Relaxed crystal structures

Ni4Ir3Al4Si4 (P-43m), relaxed in r2SCAN:
{"group": "P-43m", "cell": {"a": 5.77}, "sites": [["Ir", "3d", 0.5, 0, 0], ["Ni", "3c", 0, 0.5, 0.5], ["Ni", "1b", 0.5, 0.5, 0.5], ["Al", "4e", 0.2491, 0.2491, 0.2491], ["Si", "4e", 0.7432, 0.7432, 0.7432]]}

Ta2Ni4Ir3Al6 (R3m), relaxed in r2SCAN:
{"group": "R3m", "cell": {"a": 4.208, "c": 41.052}, "sites": [["Al", "3a", 0, 0, 0.0625], ["Ni", "3a", 0, 0, 0.127], ["Al", "3a", 0, 0, 0.1915], ["Ni", "3a", 0, 0, 0.254], ["Al", "3a", 0, 0, 0.3189], ["Ir", "3a", 0, 0, 0.3801], ["Al", "3a", 0, 0, 0.4424], ["Ni", "3a", 0, 0, 0.5025], ["Ta", "3a", 0, 0, 0.5654], ["Ir", "3a", 0, 0, 0.6278], ["Al", "3a", 0, 0, 0.6895], ["Ir", "3a", 0, 0, 0.7549], ["Ta", "3a", 0, 0, 0.818], ["Ni", "3a", 0, 0, 0.8827], ["Al", "3a", 0, 0, 0.9451]]}

Ni6IrAl6Si2 (R-3m), relaxed in r2SCAN:
{"group": "R-3m", "cell": {"a": 4.047, "c": 39.253}, "sites": [["Al", "6c", 0, 0, 0.0598], ["Ni", "6c", 0, 0, 0.1243], ["Al", "6c", 0, 0, 0.1907], ["Ni", "6c", 0, 0, 0.2563], ["Si", "6c", 0, 0, 0.3143], ["Ni", "6c", 0, 0, 0.3713], ["Al", "6c", 0, 0, 0.4346], ["Ir", "3b", 0, 0, 0.5]]}

Ni6IrAl6Si2 (R-3m), relaxed in OFR2:
{"group": "R-3m", "cell": {"a": 4.041, "c": 39.227}, "sites": [["Al", "6c", 0, 0, 0.0599], ["Ni", "6c", 0, 0, 0.1243], ["Al", "6c", 0, 0, 0.1907], ["Ni", "6c", 0, 0, 0.2562], ["Si", "6c", 0, 0, 0.3142], ["Ni", "6c", 0, 0, 0.3712], ["Al", "6c", 0, 0, 0.4346], ["Ir", "3b", 0, 0, 0.5]]}

Ni6RuAl5Si3 (R3m), relaxed in r2SCAN:
{"group": "R3m", "cell": {"a": 4.011, "c": 39.357}, "sites": [["Si", "3a", 0, 0, 0.0622], ["Ni", "3a", 0, 0, 0.1238], ["Al", "3a", 0, 0, 0.1881], ["Ni", "3a", 0, 0, 0.2537], ["Si", "3a", 0, 0, 0.3126], ["Ru", "3a", 0, 0, 0.3734], ["Al", "3a", 0, 0, 0.4382], ["Ni", "3a", 0, 0, 0.5002], ["Al", "3a", 0, 0, 0.5627], ["Ni", "3a", 0, 0, 0.6258], ["Si", "3a", 0, 0, 0.6828], ["Ni", "3a", 0, 0, 0.7455], ["Al", "3a", 0, 0, 0.8121], ["Ni", "3a", 0, 0, 0.8751], ["Al", "3a", 0, 0, 0.9389]]}

Ni6IrAl6Si2 (R3m), no spin, relaxed in r2SCAN:
{"group": "R3m", "cell": {"a": 4.034, "c": 39.468}, "sites": [["Al", "3a", 0, 0, 0.0639], ["Ni", "3a", 0, 0, 0.1292], ["Al", "3a", 0, 0, 0.1909], ["Ni", "3a", 0, 0, 0.2549], ["Si", "3a", 0, 0, 0.3141], ["Ir", "3a", 0, 0, 0.376], ["Al", "3a", 0, 0, 0.4404], ["Ni", "3a", 0, 0, 0.5012], ["Al", "3a", 0, 0, 0.5639], ["Ni", "3a", 0, 0, 0.6254], ["Al", "3a", 0, 0, 0.6848], ["Ni", "3a", 0, 0, 0.7528], ["Si", "3a", 0, 0, 0.814], ["Ni", "3a", 0, 0, 0.8742], ["Al", "3a", 0, 0, 0.9402]]}

Ni6IrAl6Si2 (R3m), relaxed in r2SCAN:
{"group": "R3m", "cell": {"a": 4.034, "c": 39.468}, "sites": [["Al", "3a", 0, 0, 0.0639], ["Ni", "3a", 0, 0, 0.1292], ["Al", "3a", 0, 0, 0.1909], ["Ni", "3a", 0, 0, 0.2549], ["Si", "3a", 0, 0, 0.3141], ["Ir", "3a", 0, 0, 0.376], ["Al", "3a", 0, 0, 0.4404], ["Ni", "3a", 0, 0, 0.5012], ["Al", "3a", 0, 0, 0.5639], ["Ni", "3a", 0, 0, 0.6254], ["Al", "3a", 0, 0, 0.6848], ["Ni", "3a", 0, 0, 0.7528], ["Si", "3a", 0, 0, 0.814], ["Ni", "3a", 0, 0, 0.8742], ["Al", "3a", 0, 0, 0.9402]]}

Ta2Ni4Ir3Al6 (R-3m), no spin, relaxed in r2SCAN:
{"group": "R-3m", "cell": {"a": 4.226, "c": 41.081}, "sites": [["Al", "6c", 0, 0, 0.0581], ["Ni", "6c", 0, 0, 0.1256], ["Al", "6c", 0, 0, 0.188], ["Ir", "6c", 0, 0, 0.2542], ["Al", "6c", 0, 0, 0.3161], ["Ni", "6c", 0, 0, 0.3743], ["Ta", "6c", 0, 0, 0.4362], ["Ir", "3b", 0, 0, 0.5]]}

Ni5Ir2Al5Si3 (R3m), no spin, relaxed in r2SCAN:
{"group": "R3m", "cell": {"a": 4.048, "c": 39.808}, "sites": [["Al", "3a", 0, 0, 0.0634], ["Ni", "3a", 0, 0, 0.1267], ["Si", "3a", 0, 0, 0.1882], ["Ni", "3a", 0, 0, 0.2493], ["Si", "3a", 0, 0, 0.3154], ["Ir", "3a", 0, 0, 0.3778], ["Si", "3a", 0, 0, 0.4403], ["Ni", "3a", 0, 0, 0.4999], ["Al", "3a", 0, 0, 0.5606], ["Ir", "3a", 0, 0, 0.6242], ["Al", "3a", 0, 0, 0.686], ["Ni", "3a", 0, 0, 0.7521], ["Al", "3a", 0, 0, 0.8124], ["Ni", "3a", 0, 0, 0.872], ["Al", "3a", 0, 0, 0.9373]]}

Ni5Ir2Al5Si3 (R3m), relaxed in r2SCAN:
{"group": "R3m", "cell": {"a": 4.048, "c": 39.808}, "sites": [["Al", "3a", 0, 0, 0.0634], ["Ni", "3a", 0, 0, 0.1267], ["Si", "3a", 0, 0, 0.1882], ["Ni", "3a", 0, 0, 0.2493], ["Si", "3a", 0, 0, 0.3154], ["Ir", "3a", 0, 0, 0.3778], ["Si", "3a", 0, 0, 0.4403], ["Ni", "3a", 0, 0, 0.4999], ["Al", "3a", 0, 0, 0.5606], ["Ir", "3a", 0, 0, 0.6242], ["Al", "3a", 0, 0, 0.686], ["Ni", "3a", 0, 0, 0.7521], ["Al", "3a", 0, 0, 0.8124], ["Ni", "3a", 0, 0, 0.872], ["Al", "3a", 0, 0, 0.9373]]}

Ni5Ir2Al5GeSi2 (R3m), relaxed in r2SCAN:
{"group": "R3m", "cell": {"a": 4.07, "c": 39.959}, "sites": [["Al", "3a", 0, 0, 0.063], ["Ni", "3a", 0, 0, 0.1249], ["Ge", "3a", 0, 0, 0.1886], ["Ni", "3a", 0, 0, 0.2519], ["Si", "3a", 0, 0, 0.316], ["Ir", "3a", 0, 0, 0.3782], ["Si", "3a", 0, 0, 0.4403], ["Ni", "3a", 0, 0, 0.4993], ["Al", "3a", 0, 0, 0.562], ["Ir", "3a", 0, 0, 0.6252], ["Al", "3a", 0, 0, 0.6866], ["Ni", "3a", 0, 0, 0.752], ["Al", "3a", 0, 0, 0.8121], ["Ni", "3a", 0, 0, 0.8732], ["Al", "3a", 0, 0, 0.9384]]}

Ni5Ir2Al5Si3 (Pmm2), relaxed in r2SCAN:
{"group": "Pmm2", "cell": {"a": 4.084, "b": 4.057, "c": 11.271}, "sites": [["Ni", "1a", 0, 0, 0], ["Si", "1b", 0, 0.5, 0.1099], ["Si", "1c", 0.5, 0, 0.1123], ["Ni", "1a", 0, 0, 0.2217], ["Ni", "1d", 0.5, 0.5, 0.219], ["Al", "1b", 0, 0.5, 0.3568], ["Al", "1c", 0.5, 0, 0.3566], ["Ir", "1a", 0, 0, 0.4948], ["Ir", "1d", 0.5, 0.5, 0.495], ["Al", "1b", 0, 0.5, 0.6343], ["Al", "1c", 0.5, 0, 0.6343], ["Ni", "1a", 0, 0, 0.7686], ["Ni", "1d", 0.5, 0.5, 0.7642], ["Si", "1b", 0, 0.5, 0.8786], ["Al", "1c", 0.5, 0, 0.885]]}
